Relaxed point defects in MgGeTeO6 (P-31c)

Each is one defect in a periodic cell, named by the atoms that it adds and removes. Nearby atoms may have rearranged, and its site needn't be the most stable one. Unless it was free, the lattice is the bulk crystal's, which may come from another functional.

Mn in place of one Mg atom (Ge8Mg7MnO48Te8, charge +3, atomic moments summing to 2.1 μB), loosely relaxed in r2SCAN:
72
Lattice="-9.9382 0 0 -4.9691 -8.6068 0 -4.9691 0 9.0956" pbc="T T T"
O -5.79 -7.185 1.13
O -10.764 -1.426 1.129
O -8.287 -0.004 1.128
O -10.822 -7.071 1.198
O -13.321 -5.808 1.192
O -8.344 -5.839 1.199
O -10.647 -4.306 1.198
O -5.68 -4.33 1.217
O -8.311 -2.777 1.194
O -3.356 -2.753 1.212
O -5.877 -1.527 1.212
O -3.222 -0.024 1.195
Te -12.437 -7.154 2.224
Te -7.468 -7.194 2.228
Te -9.917 -2.864 2.232
Ge -2.509 -1.42 2.247
Ge -9.941 -5.742 2.263
Ge -4.94 -5.726 2.258
Te -4.971 -2.868 2.266
Ge -7.456 -1.463 2.251
O -6.53 -5.87 3.237
O -11.53 -2.72 3.237
O -6.794 -0.016 3.24
O -14.036 -7.071 3.279
O -9.057 -7.066 3.299
O -11.536 -5.833 3.291
O -14.181 -4.312 3.309
O -9.219 -4.312 3.294
O -6.582 -2.772 3.307
O -9.04 -1.525 3.283
O -4.078 -1.523 3.312
O -11.709 -0.016 3.278
Mg -9.93 -8.603 4.547
Mg -12.421 -4.325 4.541
Mg -7.455 -4.283 4.548
Mg -9.945 -0.006 4.543
O -13.083 -8.593 5.849
O -8.165 -8.592 5.812
O -15.797 -7.086 5.777
O -10.836 -7.084 5.806
O -13.294 -5.837 5.784
O -10.658 -4.298 5.795
O -5.695 -4.297 5.78
O -8.341 -2.776 5.8
O -10.819 -1.543 5.791
O -5.839 -1.537 5.81
O -8.347 -5.89 5.853
O -13.347 -2.738 5.854
Ge -17.364 -7.188 6.841
Ge -12.42 -7.147 6.839
Te -14.905 -5.74 6.824
Ge -14.937 -2.882 6.832
Ge -9.936 -2.868 6.827
Te -9.96 -5.745 6.857
Te -7.439 -1.455 6.865
Te -12.407 -1.414 6.863
O -16.653 -8.583 7.894
O -13.999 -7.081 7.877
O -16.52 -5.855 7.878
O -11.565 -5.832 7.896
O -14.197 -4.278 7.874
O -9.23 -4.304 7.891
O -11.533 -2.771 7.891
O -6.556 -2.8 7.898
O -9.054 -1.538 7.891
O -11.59 -8.604 7.961
O -9.113 -7.183 7.961
O -14.085 -1.423 7.959
Mg -12.422 -4.305 9.094
Mg -7.454 -4.304 9.093
Mg -9.938 -0.001 9.092
Mn -4.967 0 9.092

Mn in place of one Mg atom (Ge8Mg7MnO48Te8, charge -1, atomic moments summing to 3.9 μB), relaxed in r2SCAN:
72
Lattice="-9.9382 0 0 -4.9691 -8.6068 0 -4.9691 0 9.0956" pbc="T T T"
O -10.8 -7.07 1.225
O -5.848 -7.048 1.23
O -13.321 -5.821 1.23
O -8.355 -5.819 1.227
O -10.662 -4.324 1.227
O -5.693 -4.319 1.226
O -8.321 -2.769 1.231
O -3.353 -2.77 1.226
O -10.852 -1.543 1.232
O -5.867 -1.521 1.226
O -8.149 -0.021 1.233
O -3.208 -0.019 1.229
Te -12.417 -7.17 2.282
Te -7.459 -7.17 2.281
Ge -9.939 -5.738 2.272
Ge -4.969 -5.732 2.281
Te -9.94 -2.875 2.28
Te -4.971 -2.87 2.272
Ge -7.45 -1.439 2.283
Ge -2.491 -1.437 2.281
O -14.045 -7.071 3.321
O -9.079 -7.07 3.325
O -11.523 -5.818 3.328
O -6.559 -5.818 3.331
O -14.186 -4.318 3.324
O -9.217 -4.325 3.325
O -11.561 -2.772 3.328
O -6.587 -2.77 3.325
O -9.044 -1.518 3.322
O -4.077 -1.519 3.325
O -11.701 -0.022 3.322
O -6.727 -0.022 3.331
Mg -12.424 -4.303 4.545
Mg -7.452 -4.306 4.545
Mg -9.938 0 4.541
Mg -4.968 -0.002 4.548
O -13.149 -8.587 5.759
O -8.175 -8.587 5.767
O -15.798 -7.09 5.765
O -10.832 -7.091 5.767
O -13.289 -5.838 5.764
O -8.315 -5.837 5.761
O -10.659 -4.284 5.765
O -5.69 -4.29 5.766
O -13.318 -2.791 5.758
O -8.353 -2.79 5.762
O -10.797 -1.539 5.764
O -5.832 -1.538 5.768
Ge -17.384 -7.172 6.808
Ge -12.426 -7.17 6.807
Te -14.905 -5.739 6.817
Te -9.936 -5.734 6.809
Ge -14.907 -2.876 6.809
Ge -9.937 -2.871 6.818
Te -12.417 -1.439 6.808
Te -7.459 -1.439 6.808
O -16.668 -8.59 7.86
O -11.727 -8.588 7.857
O -14.009 -7.087 7.864
O -9.024 -7.065 7.858
O -16.523 -5.839 7.864
O -11.555 -5.84 7.859
O -14.184 -4.289 7.864
O -9.214 -4.285 7.863
O -11.521 -2.79 7.863
O -6.555 -2.787 7.859
O -14.029 -1.561 7.859
O -9.076 -1.539 7.865
Mg -12.423 -4.304 9.093
Mg -7.454 -4.305 9.093
Mg -9.938 -0.001 9.093
Mn -4.969 -0.001 9.093

Mn in place of one Mg atom (Ge8Mg7MnO48Te8, atomic moments summing to 4.8 μB), relaxed in r2SCAN:
72
Lattice="-9.9382 0 0 -4.9691 -8.6068 0 -4.9691 0 9.0956" pbc="T T T"
O -10.809 -7.066 1.23
O -5.856 -7.043 1.236
O -13.316 -5.829 1.233
O -8.351 -5.826 1.23
O -10.656 -4.319 1.23
O -5.687 -4.313 1.229
O -8.328 -2.765 1.234
O -3.36 -2.765 1.229
O -10.848 -1.548 1.234
O -5.863 -1.526 1.228
O -8.143 -0.012 1.235
O -3.201 -0.01 1.234
Te -12.417 -7.17 2.281
Te -7.459 -7.168 2.281
Ge -9.939 -5.737 2.272
Ge -4.969 -5.731 2.281
Te -9.941 -2.874 2.28
Te -4.97 -2.867 2.272
Ge -7.449 -1.436 2.282
Ge -2.49 -1.435 2.281
O -14.035 -7.068 3.318
O -9.069 -7.068 3.323
O -11.527 -5.826 3.323
O -6.562 -5.824 3.328
O -14.192 -4.312 3.32
O -9.223 -4.318 3.321
O -11.554 -2.768 3.326
O -6.579 -2.766 3.322
O -9.046 -1.524 3.317
O -4.079 -1.524 3.322
O -11.707 -0.012 3.319
O -6.733 -0.013 3.328
Mg -12.424 -4.304 4.545
Mg -7.452 -4.305 4.545
Mg -9.938 -0.001 4.541
Mg -4.969 -0.002 4.549
O -13.142 -8.596 5.762
O -8.169 -8.597 5.771
O -15.797 -7.085 5.768
O -10.83 -7.085 5.772
O -13.297 -5.843 5.767
O -8.323 -5.841 5.763
O -10.653 -4.291 5.768
O -5.684 -4.297 5.769
O -13.314 -2.785 5.762
O -8.349 -2.783 5.766
O -10.806 -1.541 5.767
O -5.841 -1.54 5.772
Ge -17.385 -7.173 6.808
Ge -12.426 -7.173 6.808
Te -14.906 -5.742 6.818
Te -9.935 -5.735 6.81
Ge -14.907 -2.877 6.809
Ge -9.937 -2.872 6.817
Te -12.417 -1.441 6.808
Te -7.459 -1.439 6.808
O -16.675 -8.598 7.856
O -11.733 -8.596 7.854
O -14.013 -7.083 7.862
O -9.028 -7.061 7.855
O -16.516 -5.844 7.861
O -11.548 -5.844 7.856
O -14.19 -4.296 7.86
O -9.22 -4.291 7.86
O -11.525 -2.783 7.859
O -6.56 -2.78 7.857
O -14.02 -1.565 7.854
O -9.067 -1.543 7.86
Mg -12.423 -4.304 9.093
Mg -7.454 -4.304 9.093
Mg -9.938 -0.001 9.093
Mn -4.969 -0.001 9.093

Mn in place of one Mg atom (Ge16Mg15MnO96Te16, charge +1, atomic moments summing to 3.9 μB), loosely relaxed in r2SCAN:
144
Lattice="-7.4537 -4.3034 -9.0956 -7.4537 -4.3034 9.0956 -12.4228 4.3034 0" pbc="T T T"
O -13.308 -2.758 -7.869
O -15.829 -1.524 -7.882
O -18.228 -0.007 -7.946
Ge -17.418 -1.467 -6.851
Te -14.92 -2.868 -6.827
Te -9.958 -2.88 -6.832
Ge -12.431 -1.431 -6.823
O -14.199 -4.309 -5.778
O -9.226 -4.318 -5.792
O -16.534 -2.763 -5.786
O -11.559 -2.767 -5.78
O -6.597 -2.767 -5.806
O -18.995 -1.526 -5.805
O -14.03 -1.518 -5.785
O -9.045 -1.543 -5.8
O -16.737 -0.019 -5.849
Mg -14.913 0 -4.555
Mg -12.425 -4.301 -4.549
Mg -19.877 -0.002 -4.548
Mg -9.938 0 -4.548
O -13.29 -5.843 -3.314
O -15.619 -4.286 -3.321
O -10.647 -4.288 -3.326
O -23.247 -2.777 -3.322
O -18.285 -2.774 -3.327
O -13.315 -2.773 -3.325
O -8.338 -2.775 -3.327
O -20.745 -1.539 -3.328
O -15.78 -1.53 -3.33
O -10.805 -1.534 -3.324
O -5.824 -1.532 -3.315
O -18.094 0.022 -3.332
O -13.129 0.018 -3.318
O -8.163 0.013 -3.32
O -15.782 1.538 -3.311
Te -14.894 -5.717 -2.271
Te -9.929 -5.733 -2.278
Ge -24.825 -2.864 -2.277
Ge -19.872 -2.869 -2.279
Ge -14.905 -2.856 -2.28
Ge -9.93 -2.869 -2.281
Te -17.391 -1.43 -2.283
Te -12.417 -1.436 -2.278
Te -7.445 -1.435 -2.277
Ge -17.38 1.438 -2.273
Ge -12.41 1.42 -2.264
Te -14.878 2.848 -2.237
O -14.003 -7.076 -1.216
O -16.498 -5.825 -1.21
O -11.543 -5.835 -1.234
O -24.117 -4.283 -1.219
O -19.154 -4.289 -1.228
O -14.181 -4.278 -1.229
O -9.215 -4.288 -1.233
O -21.459 -2.776 -1.233
O -16.492 -2.769 -1.236
O -11.519 -2.774 -1.233
O -6.544 -2.774 -1.231
O -19 -1.533 -1.236
O -14.028 -1.535 -1.233
O -9.056 -1.543 -1.233
O -4.068 -1.531 -1.209
O -16.671 0.015 -1.234
O -11.695 0.01 -1.226
O -6.734 0.011 -1.228
O -13.992 1.508 -1.205
O -9.041 1.527 -1.224
O -11.552 2.792 -1.199
Mg -22.346 -4.304 -0.007
Mg -17.398 -4.281 0.002
Mg -12.411 -4.284 -0.009
Mg -7.453 -4.303 0
Mg -14.918 -0.019 0.009
Mg -9.932 -0.022 -0.002
Mg -4.983 0.001 0.007
Mn 0 0 0
O -15.778 -7.096 1.199
O -18.289 -5.831 1.224
O -13.338 -5.811 1.205
O -20.596 -4.314 1.228
O -15.635 -4.313 1.226
O -10.659 -4.319 1.234
O -23.262 -2.772 1.209
O -18.274 -2.76 1.233
O -13.301 -2.769 1.233
O -8.33 -2.77 1.236
O -20.785 -1.529 1.231
O -15.811 -1.529 1.233
O -10.837 -1.535 1.236
O -5.871 -1.528 1.233
O -18.115 -0.015 1.233
O -13.149 -0.025 1.229
O -8.175 -0.015 1.228
O -3.213 -0.021 1.219
O -15.787 1.532 1.234
O -10.831 1.521 1.21
O -13.327 2.773 1.217
Te -12.452 -7.152 2.237
Ge -14.92 -5.723 2.264
Ge -9.95 -5.741 2.273
Te -19.885 -2.868 2.277
Te -14.913 -2.868 2.278
Te -9.939 -2.874 2.283
Te -4.978 -2.874 2.278
Ge -17.4 -1.434 2.281
Ge -12.425 -1.447 2.28
Ge -7.458 -1.434 2.279
Ge -2.505 -1.439 2.277
Te -12.436 1.414 2.271
O -11.548 -5.842 3.311
O -19.167 -4.317 3.32
O -14.201 -4.321 3.318
O -9.236 -4.326 3.332
O -21.506 -2.771 3.315
O -16.525 -2.769 3.324
O -11.55 -2.773 3.33
O -6.585 -2.765 3.328
O -18.992 -1.528 3.328
O -14.015 -1.53 3.325
O -9.045 -1.529 3.327
O -4.083 -1.526 3.322
O -16.683 -0.015 3.326
O -11.711 -0.017 3.321
O -14.04 1.54 3.314
Mg -7.453 -4.301 4.548
Mg -14.905 -0.003 4.549
Mg -9.938 0 4.548
Mg -12.416 -4.304 4.555
O -10.593 -4.284 5.85
O -18.285 -2.76 5.8
O -13.3 -2.786 5.785
O -8.335 -2.777 5.805
O -20.733 -1.536 5.807
O -15.771 -1.536 5.78
O -10.795 -1.54 5.786
O -18.104 0.015 5.792
O -13.131 0.006 5.778
Ge -14.899 -2.873 6.822
Te -17.372 -1.424 6.832
Te -12.41 -1.436 6.827
Ge -9.912 -2.836 6.851
O -9.102 -4.296 7.946
O -11.5 -2.779 7.882
O -14.021 -1.545 7.869

Mn in place of one Mg atom (Ge16Mg15MnO96Te16, charge +2, atomic moments summing to 2.9 μB), relaxed in r2SCAN:
144
Lattice="-7.4537 -4.3034 -9.0956 -7.4537 -4.3034 9.0956 -12.4228 4.3034 0" pbc="T T T"
O -18.227 -0.003 -7.968
O -13.295 -2.759 -7.868
O -15.805 -1.522 -7.879
Te -9.953 -2.89 -6.871
Ge -17.386 -1.465 -6.856
Te -14.901 -2.871 -6.819
Ge -12.419 -1.432 -6.82
O -9.009 -1.574 -5.861
O -16.731 -0.016 -5.858
O -14.189 -4.314 -5.766
O -9.214 -4.32 -5.835
O -16.522 -2.762 -5.787
O -11.531 -2.768 -5.796
O -6.59 -2.769 -5.834
O -18.981 -1.513 -5.838
O -14.012 -1.521 -5.777
Mg -19.875 -0.001 -4.554
Mg -12.424 -4.302 -4.546
Mg -14.907 -0.005 -4.55
Mg -9.938 0 -4.548
O -15.62 -4.31 -3.301
O -10.659 -4.295 -3.327
O -23.26 -2.781 -3.316
O -18.289 -2.774 -3.338
O -13.316 -2.791 -3.314
O -8.35 -2.773 -3.343
O -20.757 -1.542 -3.343
O -15.778 -1.541 -3.331
O -10.812 -1.53 -3.326
O -5.834 -1.531 -3.324
O -18.096 0.019 -3.344
O -13.138 0.015 -3.309
O -8.182 0.017 -3.322
O -15.789 1.538 -3.31
O -13.321 -5.893 -3.237
Te -9.932 -5.735 -2.279
Ge -19.876 -2.866 -2.29
Ge -14.909 -2.869 -2.277
Ge -9.935 -2.871 -2.287
Ge -4.971 -2.87 -2.281
Te -17.394 -1.432 -2.289
Te -12.421 -1.44 -2.275
Te -7.454 -1.437 -2.286
Te -14.934 -5.736 -2.225
Ge -24.815 -2.881 -2.245
Ge -12.448 1.414 -2.241
Te -14.897 2.843 -2.231
O -16.538 -5.83 -1.184
O -11.552 -5.845 -1.22
O -24.11 -4.28 -1.186
O -19.168 -4.288 -1.236
O -14.19 -4.305 -1.203
O -9.222 -4.289 -1.238
O -21.461 -2.774 -1.236
O -16.496 -2.773 -1.238
O -11.517 -2.771 -1.232
O -6.554 -2.775 -1.24
O -19.004 -1.535 -1.246
O -14.032 -1.549 -1.229
O -9.06 -1.548 -1.239
O -4.086 -1.532 -1.209
O -16.679 0.014 -1.239
O -11.706 0.016 -1.217
O -6.753 0.013 -1.234
O -14.015 1.503 -1.187
O -9.058 1.528 -1.204
O -14.078 -7.182 -1.126
O -11.603 2.873 -1.125
Mg -22.317 -4.303 0.005
Mg -17.413 -4.259 0.001
Mg -12.396 -4.269 -0.003
Mg -7.454 -4.303 0
Mg -14.935 -0.035 0.002
Mg -9.917 -0.044 -0.001
Mg -5.013 -0.001 -0.005
Mn 0 0 0
O -15.727 -7.176 1.125
O -13.252 2.879 1.126
O -18.273 -5.832 1.204
O -13.315 -5.806 1.187
O -20.577 -4.316 1.234
O -15.624 -4.319 1.217
O -10.651 -4.317 1.239
O -23.245 -2.772 1.208
O -18.27 -2.756 1.239
O -13.299 -2.755 1.229
O -8.326 -2.769 1.246
O -20.776 -1.528 1.24
O -15.813 -1.533 1.231
O -10.834 -1.531 1.237
O -5.869 -1.53 1.236
O -18.108 -0.014 1.238
O -13.141 0.002 1.203
O -8.163 -0.016 1.236
O -3.221 -0.023 1.185
O -15.778 1.541 1.22
O -10.793 1.527 1.184
Te -12.433 -7.147 2.23
Ge -14.882 -5.718 2.241
Ge -2.515 -1.422 2.244
Te -12.396 1.433 2.225
Ge -9.937 -5.737 2.281
Te -19.877 -2.866 2.286
Te -14.909 -2.863 2.275
Te -9.936 -2.871 2.289
Te -4.976 -2.872 2.279
Ge -17.395 -1.433 2.287
Ge -12.422 -1.434 2.277
Ge -7.454 -1.437 2.289
O -14.009 1.589 3.237
O -11.541 -5.841 3.31
O -19.149 -4.32 3.322
O -14.192 -4.319 3.308
O -9.234 -4.322 3.344
O -21.496 -2.772 3.324
O -16.518 -2.773 3.326
O -11.552 -2.762 3.331
O -6.573 -2.761 3.343
O -18.981 -1.531 3.343
O -14.015 -1.513 3.314
O -9.041 -1.53 3.338
O -4.071 -1.522 3.315
O -16.671 -0.009 3.327
O -11.711 0.007 3.3
Mg -12.423 -4.299 4.549
Mg -14.906 -0.001 4.546
Mg -9.938 0 4.548
Mg -7.456 -4.302 4.554
O -13.318 -2.782 5.777
O -8.349 -2.79 5.838
O -20.741 -1.534 5.834
O -15.8 -1.535 5.796
O -10.809 -1.542 5.787
O -18.116 0.016 5.835
O -13.141 0.01 5.766
O -10.599 -4.287 5.858
O -18.321 -2.73 5.86
Ge -14.911 -2.871 6.819
Te -12.43 -1.432 6.819
Ge -9.944 -2.838 6.856
Te -17.377 -1.413 6.871
O -11.526 -2.781 7.879
O -14.035 -1.544 7.868
O -9.104 -4.301 7.968
